Relaxed structures from a DFT study of Pt on Si's site at the 30° Shockley partial in Si (Fd-3m)

They can include metastable forms and reference structures, such as a clean host or a free molecule. Learned potentials proposed many of the starting structures, and made any amorphous part.

The defect in the dipole's cell (PtSi575, charge +2), relaxed in r2SCAN:
576
Lattice="20.5541 -18.8822 0.9265 19.5229 18.8822 -0.7957 0 0 15.3992" pbc="T T T"
Si 11.99 9.035 -0.316
Si 27.571 9.815 -0.262
Si 25.385 6.667 -0.164
Si 25.363 9.018 -0.181
Si 14.229 9.816 -0.204
Si 14.253 12.185 -0.188
Si 16.549 3.535 -0.078
Si 23.231 3.53 -0.056
Si 16.496 5.893 -0.149
Si 23.173 5.884 -0.117
Si 18.723 6.67 -0.119
Si 18.704 9.028 -0.14
Si 20.928 9.808 -0.136
Si 20.937 12.166 -0.111
Si 16.495 12.958 -0.124
Si 23.157 12.951 -0.138
Si 16.554 15.319 -0.051
Si 23.194 15.308 -0.071
Si 21.021 2.743 -0.035
Si 18.796 16.109 -0.028
Si 12.376 -0.409 0.143
Si 18.916 -0.394 0.092
Si 14.549 0.393 0.074
Si 21.123 0.388 0.078
Si 19.05 -2.749 0.188
Si 12.422 -2.777 0.267
Si 25.779 -2.731 0.273
Si 28.091 -6.648 0.412
Si 10.288 -6.035 0.434
Si 10.283 -3.726 0.434
Si 30.322 -5.821 0.515
Si 30.33 -3.425 0.458
Si 8.049 -6.732 0.553
Si 5.877 -2.771 0.664
Si 32.593 -2.688 0.772
Si 5.953 -0.389 0.839
Si 3.786 0.414 0.933
Si 32.819 -0.307 1.014
Si 39.533 -0.405 1.067
Si 37.335 0.404 1.114
Si 4.066 2.768 1.16
Si 6.333 3.535 1.239
Si 6.379 5.9 1.32
Si 33.121 3.582 1.407
Si 33.127 5.93 1.473
Si 8.627 6.654 1.521
Si 30.965 2.682 1.644
Si 28.708 6.695 1.615
Si 28.693 9.039 1.634
Si 10.874 9.848 1.582
Si 9.184 -0.622 1.712
Si 10.949 2.698 1.681
Si 13.133 5.885 1.683
Si 26.508 5.887 1.749
Si 15.353 9.036 1.734
Si 13.172 3.521 1.766
Si 26.56 3.533 1.812
Si 19.841 5.884 1.815
Si 15.364 6.672 1.76
Si 22.059 6.664 1.806
Si 22.036 9.019 1.787
Si 17.586 9.813 1.78
Si 24.253 9.799 1.75
Si 24.254 12.149 1.77
Si 17.603 12.174 1.804
Si 19.833 12.955 1.82
Si 17.678 2.747 1.869
Si 24.355 2.745 1.87
Si 19.897 3.528 1.878
Si 19.886 15.314 1.892
Si 22.111 16.109 1.873
Si 15.595 -0.397 2.047
Si 22.276 -0.398 1.992
Si 11.243 0.372 2.039
Si 17.802 0.393 2.012
Si 24.484 0.392 1.966
Si 17.967 -16.11 2.088
Si 20.193 -15.315 2.071
Si 20.18 -3.532 2.121
Si 15.725 -2.752 2.133
Si 22.4 -2.751 2.13
Si 28.972 -0.251 2.106
Si 20.246 -12.955 2.152
Si 15.82 -12.169 2.2
Si 22.476 -12.169 2.168
Si 15.821 -9.816 2.23
Si 22.497 -9.805 2.201
Si 18.038 -9.028 2.195
Si 24.731 -9.022 2.249
Si 18.016 -6.673 2.184
Si 24.727 -6.653 2.232
Si 13.57 -5.907 2.244
Si 20.235 -5.889 2.176
Si 13.526 -3.552 2.194
Si 26.937 -3.474 2.238
Si 11.389 -9.071 2.348
Si 26.964 -5.854 2.312
Si 9.169 -2.881 2.324
Si 29.19 -2.64 2.34
Si 29.201 -9.846 2.407
Si 11.375 -6.731 2.37
Si 31.443 -6.651 2.469
Si 6.943 -5.959 2.495
Si 6.961 -3.619 2.541
Pt 31.154 0.473 2.451
Si 33.686 -5.883 2.644
Si 33.723 -3.51 2.708
Si 7.255 0.371 2.69
Si 35.989 -2.764 2.797
Si 2.715 -0.404 2.849
Si 0.523 0.404 2.899
Si 36.17 -0.401 2.996
Si 33.966 0.443 3.069
Si 7.478 2.71 3.148
Si 34.199 2.79 3.306
Si 32.025 6.698 3.419
Si 9.748 3.438 3.537
Si 29.821 3.616 3.522
Si 9.752 5.83 3.479
Si 29.802 5.952 3.526
Si 11.99 9.036 3.534
Si 11.987 6.654 3.581
Si 14.225 9.825 3.643
Si 27.585 9.802 3.583
Si 14.316 2.74 3.732
Si 27.652 2.755 3.75
Si 16.492 5.888 3.701
Si 23.182 5.883 3.73
Si 18.719 6.667 3.73
Si 25.395 6.671 3.679
Si 18.703 9.027 3.708
Si 25.369 9.022 3.665
Si 20.928 9.808 3.712
Si 14.243 12.199 3.659
Si 20.943 12.168 3.735
Si 16.487 12.963 3.726
Si 23.166 12.951 3.709
Si 21.027 2.744 3.812
Si 16.542 3.529 3.773
Si 23.237 3.528 3.79
Si 16.538 15.326 3.8
Si 23.217 15.311 3.772
Si 18.778 16.111 3.822
Si 18.954 -0.393 3.929
Si 25.498 -0.402 3.947
Si 21.161 0.389 3.914
Si 27.668 0.392 3.931
Si 21.278 -16.112 3.992
Si 16.885 -15.308 4.034
Si 23.518 -15.317 4.015
Si 19.058 -2.749 4.035
Si 12.225 -0.426 4.048
Si 14.438 0.389 3.954
Si 16.92 -12.954 4.112
Si 23.579 -12.957 4.097
Si 19.138 -12.168 4.084
Si 19.148 -9.811 4.117
Si 21.372 -9.031 4.122
Si 21.353 -6.673 4.109
Si 16.902 -5.893 4.109
Si 23.579 -5.896 4.141
Si 16.848 -3.538 4.057
Si 23.526 -3.54 4.077
Si 12.415 -2.773 4.123
Si 25.746 -2.744 4.125
Si 25.82 -12.182 4.162
Si 12.507 -9.848 4.242
Si 25.846 -9.814 4.187
Si 14.711 -9.037 4.164
Si 14.692 -6.684 4.157
Si 28.085 -9.034 4.304
Si 28.093 -6.653 4.262
Si 10.245 -5.916 4.289
Si 10.224 -3.555 4.296
Si 30.343 -3.452 4.315
Si 8.047 -6.731 4.403
Si 30.329 -5.838 4.364
Si 5.919 -2.791 4.505
Si 32.618 -2.725 4.645
Si 6.133 -0.428 4.627
Si 3.924 0.395 4.733
Si 39.457 -0.4 4.923
Si 30.798 0.585 4.878
Si 32.897 -0.387 5.017
Si 37.246 0.403 4.975
Si 4.086 2.759 4.998
Si 6.348 3.525 5.072
Si 6.387 5.893 5.161
Si 33.115 3.605 5.256
Si 33.131 5.942 5.328
Si 30.912 2.845 5.424
Si 8.632 6.652 5.366
Si 10.874 9.845 5.434
Si 10.923 2.685 5.546
Si 13.125 5.874 5.535
Si 28.709 6.687 5.493
Si 28.695 9.032 5.494
Si 13.158 3.506 5.62
Si 26.5 5.898 5.605
Si 15.358 6.666 5.608
Si 15.351 9.032 5.578
Si 22.037 9.018 5.634
Si 17.585 9.809 5.627
Si 24.253 9.796 5.598
Si 24.25 12.146 5.623
Si 17.606 12.171 5.646
Si 17.683 2.748 5.715
Si 24.344 2.746 5.728
Si 19.9 3.528 5.724
Si 26.543 3.549 5.664
Si 19.843 5.884 5.661
Si 22.062 6.663 5.652
Si 19.836 12.955 5.664
Si 19.892 15.315 5.73
Si 22.119 16.11 5.71
Si 28.898 -0.386 5.818
Si 17.828 0.394 5.834
Si 17.948 -16.116 5.948
Si 20.177 -15.319 5.926
Si 15.63 -0.397 5.853
Si 22.236 -0.4 5.877
Si 24.43 0.392 5.868
Si 20.235 -12.96 6.004
Si 15.82 -12.16 6.049
Si 22.465 -12.174 6.02
Si 18.038 -9.027 6.046
Si 18.014 -6.672 6.038
Si 20.232 -5.891 6.028
Si 13.532 -3.556 6.042
Si 20.175 -3.534 5.974
Si 15.73 -2.753 5.974
Si 22.393 -2.753 5.984
Si 11.093 0.353 5.988
Si 15.822 -9.809 6.081
Si 22.487 -9.814 6.052
Si 24.719 -9.036 6.101
Si 24.71 -6.674 6.08
Si 13.576 -5.91 6.085
Si 26.905 -3.525 6.083
Si 11.389 -9.074 6.17
Si 11.378 -6.736 6.169
Si 26.942 -5.888 6.159
Si 29.135 -2.713 6.167
Si 29.201 -9.848 6.255
Si 31.444 -6.655 6.325
Si 6.938 -5.962 6.348
Si 9.145 -2.872 6.301
Si 6.945 -3.623 6.419
Si 33.687 -5.892 6.509
Si 33.729 -3.522 6.588
Si 2.768 -0.401 6.636
Si 7.095 0.399 6.639
Si 35.99 -2.761 6.662
Si 0.566 0.402 6.694
Si 36.138 -0.397 6.906
Si 9.144 -0.619 6.954
Si 33.928 0.43 7.019
Si 7.451 2.728 7.017
Si 34.156 2.786 7.166
Si 9.745 5.835 7.333
Si 32.026 6.717 7.274
Si 9.733 3.447 7.393
Si 29.84 3.558 7.408
Si 29.824 5.911 7.402
Si 11.983 6.653 7.432
Si 11.991 9.032 7.384
Si 27.574 9.811 7.427
Si 16.497 5.893 7.549
Si 25.385 6.671 7.534
Si 25.363 9.02 7.517
Si 14.23 9.813 7.492
Si 14.256 12.181 7.507
Si 14.33 2.74 7.579
Si 27.652 2.766 7.588
Si 16.55 3.535 7.621
Si 23.228 3.531 7.644
Si 23.173 5.885 7.582
Si 18.724 6.669 7.579
Si 18.704 9.028 7.557
Si 20.929 9.807 7.562
Si 20.938 12.166 7.585
Si 23.158 12.95 7.559
Si 16.498 12.954 7.572
Si 16.562 15.315 7.644
Si 23.195 15.308 7.624
Si 27.796 0.418 7.723
Si 21.018 2.744 7.665
Si 18.801 16.108 7.668
Si 21.289 -16.114 7.831
Si 12.379 -0.408 7.843
Si 18.911 -0.394 7.794
Si 25.599 -0.398 7.778
Si 14.552 0.393 7.775
Si 21.115 0.388 7.783
Si 16.858 -15.315 7.89
Si 23.528 -15.322 7.853
Si 23.583 -12.961 7.94
Si 19.131 -12.173 7.936
Si 16.84 -3.534 7.909
Si 23.528 -3.536 7.928
Si 19.05 -2.749 7.888
Si 16.909 -12.958 7.963
Si 25.825 -12.191 8.006
Si 19.147 -9.814 7.968
Si 25.846 -9.822 8.035
Si 14.707 -9.033 8.016
Si 21.371 -9.032 7.973
Si 14.682 -6.682 8.01
Si 21.354 -6.673 7.96
Si 16.894 -5.89 7.961
Si 23.58 -5.894 7.99
Si 12.423 -2.777 7.966
Si 25.753 -2.749 7.973
Si 12.493 -9.82 8.096
Si 28.086 -6.661 8.112
Si 10.289 -6.036 8.132
Si 10.283 -3.727 8.133
Si 28.084 -9.04 8.154
Si 8.051 -6.736 8.247
Si 30.321 -5.839 8.214
Si 30.322 -3.451 8.162
Si 5.879 -2.773 8.361
Si 32.595 -2.716 8.513
Si 5.955 -0.391 8.531
Si 3.789 0.414 8.619
Si 39.55 -0.406 8.744
Si 37.357 0.401 8.791
Si 4.068 2.767 8.856
Si 6.334 3.534 8.937
Si 32.807 -0.375 8.951
Si 6.379 5.899 9.02
Si 33.114 3.612 9.13
Si 33.134 5.949 9.18
Si 8.627 6.652 9.221
Si 28.698 6.722 9.321
Si 28.687 9.057 9.336
Si 10.875 9.842 9.283
Si 9.183 -0.622 9.411
Si 10.949 2.698 9.381
Si 30.908 2.87 9.365
Si 13.134 5.884 9.383
Si 15.355 9.034 9.431
Si 24.255 9.8 9.45
Si 13.173 3.52 9.466
Si 26.547 3.546 9.514
Si 19.842 5.885 9.515
Si 26.503 5.899 9.452
Si 15.365 6.671 9.459
Si 22.061 6.665 9.507
Si 22.037 9.02 9.486
Si 17.588 9.81 9.478
Si 17.607 12.17 9.5
Si 24.254 12.15 9.47
Si 19.836 12.953 9.517
Si 17.679 2.749 9.57
Si 24.348 2.747 9.573
Si 19.899 3.528 9.58
Si 19.892 15.312 9.588
Si 22.116 16.108 9.57
Si 15.597 -0.396 9.75
Si 22.263 -0.398 9.705
Si 28.822 -0.379 9.699
Si 11.243 0.371 9.739
Si 17.804 0.394 9.718
Si 24.465 0.392 9.683
Si 17.967 -16.114 9.787
Si 20.191 -15.317 9.767
Si 20.178 -3.532 9.822
Si 15.727 -2.751 9.833
Si 22.396 -2.752 9.833
Si 20.243 -12.959 9.85
Si 15.823 -12.156 9.903
Si 22.472 -12.176 9.867
Si 15.824 -9.806 9.931
Si 22.489 -9.815 9.901
Si 18.04 -9.024 9.895
Si 24.721 -9.038 9.949
Si 18.016 -6.67 9.884
Si 24.709 -6.675 9.931
Si 13.571 -5.904 9.944
Si 20.234 -5.889 9.877
Si 13.527 -3.549 9.894
Si 26.901 -3.527 9.935
Si 11.388 -9.064 10.049
Si 26.94 -5.889 10.011
Si 9.169 -2.882 10.023
Si 29.125 -2.707 10.02
Si 30.891 0.61 9.97
Si 29.201 -9.849 10.107
Si 11.375 -6.726 10.07
Si 31.449 -6.659 10.168
Si 6.946 -5.964 10.193
Si 6.962 -3.622 10.239
Si 33.699 -5.906 10.349
Si 33.748 -3.543 10.416
Si 7.251 0.37 10.389
Si 36.014 -2.774 10.498
Si 2.729 -0.404 10.537
Si 0.543 0.404 10.582
Si 36.298 -0.42 10.706
Si 34.134 0.388 10.778
Si 7.477 2.709 10.848
Si 34.208 2.765 10.997
Si 32.031 6.718 11.124
Si 9.747 3.438 11.237
Si 9.752 5.829 11.18
Si 11.99 9.035 11.236
Si 29.8 3.714 11.257
Si 29.792 6.021 11.252
Si 11.986 6.654 11.282
Si 14.229 9.815 11.346
Si 27.585 9.804 11.292
Si 14.316 2.74 11.432
Si 27.659 2.77 11.438
Si 16.492 5.889 11.402
Si 23.183 5.884 11.433
Si 18.719 6.668 11.43
Si 25.394 6.676 11.383
Si 18.704 9.028 11.408
Si 25.368 9.026 11.368
Si 20.929 9.809 11.413
Si 14.252 12.184 11.363
Si 20.944 12.169 11.435
Si 16.495 12.952 11.426
Si 23.166 12.952 11.409
Si 21.029 2.745 11.516
Si 16.543 3.53 11.473
Si 23.239 3.529 11.496
Si 16.555 15.311 11.499
Si 23.217 15.312 11.473
Si 18.793 16.107 11.522
Si 18.959 -0.391 11.637
Si 25.536 -0.394 11.648
Si 21.167 0.391 11.629
Si 27.712 0.405 11.603
Si 21.285 -16.111 11.687
Si 16.888 -15.311 11.732
Si 23.523 -15.317 11.712
Si 19.06 -2.747 11.738
Si 12.224 -0.426 11.748
Si 14.437 0.389 11.655
Si 16.923 -12.954 11.809
Si 23.581 -12.957 11.795
Si 19.141 -12.168 11.783
Si 19.15 -9.81 11.817
Si 21.373 -9.03 11.822
Si 21.354 -6.671 11.81
Si 16.905 -5.889 11.81
Si 23.58 -5.894 11.841
Si 16.85 -3.535 11.759
Si 23.528 -3.536 11.779
Si 12.414 -2.772 11.824
Si 25.749 -2.743 11.825
Si 25.822 -12.182 11.862
Si 12.51 -9.833 11.945
Si 25.847 -9.814 11.887
Si 14.716 -9.027 11.865
Si 14.694 -6.677 11.858
Si 28.086 -9.035 12.005
Si 28.094 -6.655 11.96
Si 10.245 -5.914 11.991
Si 10.223 -3.553 11.997
Si 30.347 -3.448 12
Si 8.047 -6.73 12.108
Si 30.332 -5.836 12.056
Si 5.92 -2.792 12.205
Si 32.638 -2.737 12.333
Si 6.129 -0.428 12.328
Si 3.919 0.396 12.437
Si 30.956 0.604 12.429
Si 39.525 -0.408 12.623
Si 33.019 -0.408 12.67
Si 37.344 0.402 12.67
Si 4.086 2.76 12.698
Si 6.347 3.525 12.772
Si 33.145 3.613 12.943
Si 6.387 5.894 12.861
Si 33.147 5.95 13.021
Si 30.948 2.854 13.079
Si 8.632 6.653 13.067
Si 10.874 9.852 13.135
Si 10.921 2.684 13.246
Si 13.124 5.874 13.236
Si 28.71 6.698 13.225
Si 28.694 9.041 13.214
Si 13.157 3.506 13.32
Si 26.504 5.899 13.307
Si 15.358 6.665 13.311
Si 15.352 9.03 13.282
Si 22.036 9.019 13.335
Si 17.586 9.808 13.329
Si 24.252 9.797 13.301
Si 24.249 12.147 13.325
Si 17.683 2.75 13.416
Si 24.355 2.746 13.431
Si 19.9 3.53 13.426
Si 26.553 3.549 13.362
Si 19.843 5.886 13.362
Si 22.061 6.665 13.353
Si 17.607 12.17 13.352
Si 19.837 12.954 13.367
Si 19.894 15.313 13.435
Si 22.121 16.111 13.414
Si 29.02 -0.344 13.453
Si 17.826 0.395 13.536
Si 17.972 -16.112 13.639
Si 20.193 -15.312 13.623
Si 15.629 -0.397 13.553
Si 22.273 -0.395 13.585
Si 24.481 0.395 13.581
Si 20.244 -12.953 13.702
Si 15.832 -12.151 13.746
Si 22.472 -12.168 13.72
Si 18.044 -9.021 13.746
Si 18.019 -6.667 13.738
Si 20.237 -5.886 13.73
Si 13.532 -3.555 13.742
Si 20.182 -3.529 13.676
Si 15.73 -2.752 13.674
Si 22.401 -2.749 13.688
Si 11.089 0.353 13.688
Si 15.828 -9.802 13.781
Si 22.493 -9.806 13.751
Si 24.726 -9.027 13.8
Si 24.72 -6.662 13.779
Si 13.576 -5.908 13.786
Si 26.926 -3.504 13.779
Si 11.389 -9.069 13.874
Si 11.378 -6.732 13.872
Si 26.954 -5.872 13.856
Si 29.162 -2.682 13.851
Si 29.202 -9.845 13.956
Si 31.444 -6.646 14.024
Si 9.144 -2.871 14.002
Si 6.936 -5.96 14.052
Si 6.944 -3.621 14.121
Si 33.692 -5.897 14.207
Si 33.739 -3.53 14.274
Si 7.09 0.399 14.342
Si 36.004 -2.768 14.352
Si 2.772 -0.401 14.35
Si 0.573 0.403 14.416
Si 36.238 -0.411 14.573
Si 34.067 0.432 14.617
Si 9.141 -0.619 14.656
Si 7.449 2.728 14.718
Si 34.196 2.79 14.843
Si 9.745 5.835 15.033
Si 32.034 6.71 14.968
Si 9.732 3.447 15.093
Si 29.895 3.486 15.11
Si 29.849 5.868 15.109
Si 11.982 6.655 15.132
Si 14.329 2.74 15.278
Si 27.679 2.767 15.278
Si 27.94 0.437 15.435
Si 21.292 -16.111 15.534
Si 25.698 -0.38 15.488
Si 16.885 -15.305 15.58
Si 23.531 -15.319 15.555
Si 23.586 -12.958 15.641
Si 19.141 -12.165 15.635
Si 16.841 -3.534 15.609
Si 23.547 -3.523 15.628
Si 16.922 -12.951 15.659
Si 25.827 -12.186 15.707
Si 19.154 -9.807 15.667
Si 25.849 -9.815 15.735
Si 14.709 -9.035 15.715
Si 21.378 -9.023 15.673
Si 14.683 -6.683 15.71
Si 21.364 -6.664 15.66
Si 16.894 -5.89 15.661
Si 23.593 -5.882 15.69
Si 12.495 -9.824 15.794
Si 28.086 -9.031 15.855
